Relaxed structures: P-62m SrP(10-10) on I-42d CuInS2(101)

2 cells of SrP(10-10) on 3 of CuInS2(101), with [1-213] along [1-3-1]; the film is strained by +2.8% and +2.4% in the plane and −1.7% along its normal. The learned potential PET-MAD placed the film on the substrate, for up to three pairs of terminations. DFT then relaxed up to 6 Å on each side of the interface, with the rest of the substrate held and the rest of the film rigid, and the same atoms of each slab alone.

The strained slab of P-62m SrP(10-10) alone (48 P and 48 Sr atoms), relaxed in r2SCAN+rVV10:
96
Lattice="8.2456 6.1944 0 -8.2456 6.1944 0 0 0 38.4" pbc="T T F"
Sr -3.645 3.315 6.61
Sr -3.645 9.509 6.61
P -1.492 1.352 6.739
P -1.495 5.278 6.734
P 6.751 5.278 6.734
P -1.492 7.546 6.738
Sr -7.079 6.413 6.906
Sr 1.167 6.413 6.906
P 2.664 2.184 8.807
P -5.578 4.451 8.807
P 2.667 4.451 8.807
P 2.664 8.378 8.807
Sr -0.309 3.318 8.873
Sr -0.309 9.512 8.873
Sr -3.1 6.41 8.981
Sr 5.145 6.41 8.981
Sr -6.853 6.422 10.987
Sr 1.392 6.422 10.987
P -1.458 1.399 11.197
P -1.406 5.248 11.2
P 6.839 5.248 11.2
P -1.458 7.593 11.197
Sr -4.074 3.323 11.399
Sr 4.172 3.323 11.399
Sr 0.048 3.323 13.289
Sr 0.048 9.517 13.289
P -5.529 5.249 13.491
P 2.717 5.249 13.491
P -5.58 7.595 13.49
P 2.666 7.595 13.49
Sr -2.719 6.422 13.689
Sr 5.527 6.422 13.689
P -1.411 2.182 15.774
Sr -4.398 3.328 15.772
Sr 3.847 3.328 15.772
P -1.492 4.457 15.772
Sr -7.195 6.421 15.773
Sr 1.051 6.421 15.773
P -1.411 8.376 15.774
P -1.492 10.652 15.772
Sr -2.719 6.423 17.858
Sr 5.526 6.422 17.858
P -5.529 5.248 18.055
P 2.716 5.248 18.055
P -5.58 7.593 18.052
P 2.665 7.593 18.052
Sr 0.049 3.323 18.254
Sr 0.049 9.517 18.254
Sr -4.075 3.323 20.144
Sr 4.171 3.323 20.144
P -1.457 1.401 20.344
P -1.406 5.249 20.345
P 6.839 5.249 20.345
P -1.457 7.595 20.344
Sr -6.842 6.422 20.544
Sr 1.404 6.422 20.544
P 2.712 2.182 22.628
Sr -0.275 3.328 22.627
P -5.615 4.457 22.627
P 2.631 4.457 22.627
Sr -3.072 6.421 22.628
Sr 5.173 6.421 22.628
P 2.712 8.376 22.628
Sr -0.275 9.523 22.627
Sr -6.842 6.423 24.713
Sr 1.404 6.423 24.713
P -1.458 1.399 24.907
P -1.406 5.248 24.909
P 6.839 5.248 24.909
P -1.458 7.593 24.907
Sr -4.074 3.323 25.109
Sr 4.172 3.323 25.109
Sr 0.048 3.323 26.998
Sr 0.048 9.517 26.998
P -5.529 5.249 27.2
P 2.717 5.249 27.2
P -5.58 7.595 27.199
P 2.666 7.595 27.199
Sr -2.719 6.422 27.398
Sr 5.527 6.422 27.398
Sr -7.245 6.411 29.399
Sr 1 6.411 29.399
Sr -4.411 3.317 29.5
Sr 3.834 3.317 29.5
P -1.46 2.173 29.59
P -1.46 4.46 29.585
P -1.46 8.368 29.59
P -1.46 10.655 29.585
Sr -2.914 6.413 31.534
Sr 5.332 6.413 31.534
P -5.599 5.29 31.634
P 2.647 5.29 31.634
P -5.601 7.537 31.629
P 2.644 7.537 31.629
Sr 0.473 3.315 31.796
Sr 0.473 9.509 31.796

The interface (30 Cu, 30 In, 48 P, 60 S and 48 Sr atoms), relaxed in r2SCAN+rVV10:
216
Lattice="8.2456 6.1944 0 -8.2456 6.1944 0 0 0 64" pbc="T T F"
S -4.144 5.666 6.668
S 1.353 5.666 6.668
S 6.85 5.666 6.668
S -1.138 3.288 7.868
S 4.359 3.288 7.868
S 1.611 9.483 7.868
In -5.107 7.411 7.952
In 0.39 7.411 7.952
In 5.887 7.411 7.952
In -2.731 5.019 8.533
In 2.766 5.019 8.533
In 0.017 11.214 8.533
S -6.98 7.021 9.45
S -1.483 7.021 9.45
S 4.014 7.021 9.45
Cu -0.102 2.672 9.808
Cu -2.851 8.867 9.808
Cu 2.646 8.867 9.808
S -4.26 4.461 10.452
S 1.237 4.461 10.452
S -1.512 10.655 10.452
Cu -5.479 6.309 11.054
Cu 0.018 6.309 11.054
Cu 5.515 6.309 11.054
S -1.388 1.922 11.564
S -4.137 8.117 11.564
S 1.36 8.117 11.564
In -2.748 3.852 12.312
In 2.748 3.852 12.312
In 0 10.046 12.312
S -6.712 5.705 12.928
S -1.215 5.705 12.928
S 4.282 5.705 12.928
In 0 1.364 13.543
In -2.748 7.559 13.543
In 2.748 7.559 13.543
S -4.123 3.289 14.302
S 1.374 3.289 14.302
S -1.374 9.483 14.302
Cu -5.497 5.071 14.775
Cu 0 5.071 14.775
Cu 5.497 5.071 14.775
S -4.282 6.925 15.391
S 1.215 6.925 15.391
S 6.712 6.925 15.391
Cu -2.748 2.584 16.006
Cu 2.748 2.584 16.006
Cu 0 8.778 16.006
S -1.374 4.367 16.479
S 4.123 4.367 16.479
S 1.374 10.561 16.479
In 0 0.097 17.238
In -2.748 6.291 17.238
In 2.749 6.291 17.238
S 1.534 1.95 17.854
S -1.215 8.144 17.854
S 4.282 8.144 17.854
In 0 3.803 18.47
In -2.748 9.998 18.47
In 2.748 9.998 18.47
S -4.123 5.728 19.228
S 1.374 5.728 19.228
S 6.871 5.728 19.228
Cu -5.497 7.51 19.701
Cu 0 7.51 19.701
Cu 5.497 7.51 19.701
S -1.534 3.17 20.317
S 3.963 3.17 20.317
S 1.215 9.364 20.317
Cu -2.748 5.023 20.933
Cu 2.748 5.023 20.933
Cu 0 11.217 20.933
S -6.871 6.806 21.405
S -1.374 6.806 21.405
S 4.123 6.806 21.405
In 0 2.536 22.164
In -2.748 8.73 22.164
In 2.748 8.73 22.164
S -3.963 4.389 22.78
S 1.534 4.389 22.78
S -1.215 10.584 22.78
In -5.497 6.243 23.396
In 0 6.243 23.396
In 5.497 6.243 23.396
S -1.374 1.972 24.155
S -4.123 8.167 24.155
S 1.374 8.167 24.155
Cu -2.748 3.755 24.628
Cu 2.748 3.755 24.628
Cu 0 9.95 24.628
S -7.031 5.609 25.243
S -1.534 5.609 25.243
S 3.963 5.609 25.243
Cu -0.004 1.264 25.855
Cu -2.744 7.457 25.854
Cu 2.783 7.49 25.889
S 1.346 3.079 26.227
S -1.36 9.229 26.334
S 4.165 9.249 26.419
In 5.554 5.011 27.044
In 0.128 5.073 26.996
In -5.6 4.906 27.139
S -4.182 6.921 27.555
S 7.047 6.852 27.722
S 1.605 6.853 27.97
In 2.661 2.705 28.3
In -2.744 2.492 28.45
In -0.01 8.706 28.366
Cu -2.522 6.243 28.76
S -1.257 4.454 28.971
S 4.118 4.686 29.093
Cu -7.781 6.322 29.139
S 1.434 10.514 29.249
Cu -2.833 9.364 29.777
S 1.309 1.932 30.13
S -1.566 7.713 30.128
Cu 0.677 4.203 30.154
Cu 1.626 6.553 30.274
S 4.805 8.648 30.802
Cu 2.54 8.961 31.304
P 1.622 4.857 32.062
Sr -3.634 5.465 32.098
Sr -0.71 2.509 32.194
Sr 4.443 5.96 32.166
Sr -0.624 8.981 32.43
P 1.709 7.128 32.479
P -6.257 6.62 32.701
P 1.75 10.646 32.663
Sr 2.931 2.617 34.456
P -2.341 3.789 34.486
P 5.863 7.704 34.532
P -2.408 7.754 34.529
P -2.506 10.05 34.488
Sr 0.047 5.784 34.584
Sr 2.996 8.865 34.699
Sr 0.016 11.949 34.712
Sr -3.691 5.788 36.578
Sr 4.547 5.751 36.626
P 1.698 4.594 36.841
P -6.496 6.94 36.844
P 1.75 6.94 36.844
P 1.698 10.789 36.841
Sr -0.917 2.671 37.043
Sr -0.917 8.865 37.043
Sr 3.204 2.671 38.932
Sr 3.204 8.865 38.932
P -2.424 4.592 39.133
P 5.822 4.592 39.133
P -2.373 6.939 39.134
P 5.873 6.939 39.134
Sr 0.437 5.766 39.333
Sr 0.437 11.96 39.333
P 1.664 1.536 41.416
Sr -1.242 2.665 41.415
P 1.745 3.812 41.417
Sr -4.039 5.767 41.416
Sr 4.207 5.767 41.416
P 1.664 7.73 41.416
Sr -1.242 8.859 41.415
P 1.745 10.006 41.417
Sr 0.437 5.765 43.502
Sr 0.437 11.96 43.502
P -2.424 4.594 43.695
P 5.821 4.594 43.695
P -2.373 6.94 43.698
P 5.872 6.94 43.698
Sr 3.205 2.671 43.897
Sr 3.205 8.865 43.897
Sr -0.918 2.671 45.787
Sr -0.918 8.865 45.787
P 1.699 4.592 45.988
P -6.496 6.939 45.989
P 1.75 6.939 45.989
P 1.699 10.787 45.988
Sr -3.686 5.766 46.187
Sr 4.56 5.766 46.187
Sr 2.881 2.665 48.27
P -2.378 3.812 48.272
Sr 0.084 5.767 48.271
P -2.459 7.73 48.27
P 5.787 7.73 48.27
Sr 2.881 8.859 48.27
P -2.378 10.006 48.272
Sr 0.084 11.961 48.271
Sr -3.686 5.765 50.356
Sr 4.56 5.765 50.356
P 1.698 4.594 50.55
P 1.698 10.789 50.55
P -6.496 6.94 50.553
P 1.75 6.94 50.553
Sr -0.917 2.671 50.752
Sr -0.917 8.865 50.752
Sr 3.204 2.671 52.642
Sr 3.204 8.865 52.642
P -2.424 4.592 52.842
P 5.822 4.592 52.842
P -2.373 6.939 52.843
P 5.873 6.939 52.843
Sr 0.437 5.766 53.042
Sr 0.437 11.96 53.042
Sr -4.089 5.777 55.042
Sr 4.157 5.777 55.042
Sr -1.255 2.676 55.143
Sr -1.255 8.871 55.143
P 1.696 1.533 55.229
P 1.696 3.82 55.234
P 1.696 7.728 55.229
P 1.696 10.014 55.234
Sr 0.243 5.774 57.178
Sr 0.243 11.969 57.178
P -2.445 4.65 57.272
P 5.8 4.65 57.272
P -2.442 6.898 57.278
P 5.803 6.898 57.278
Sr -4.617 8.873 57.439
Sr 3.629 8.873 57.439
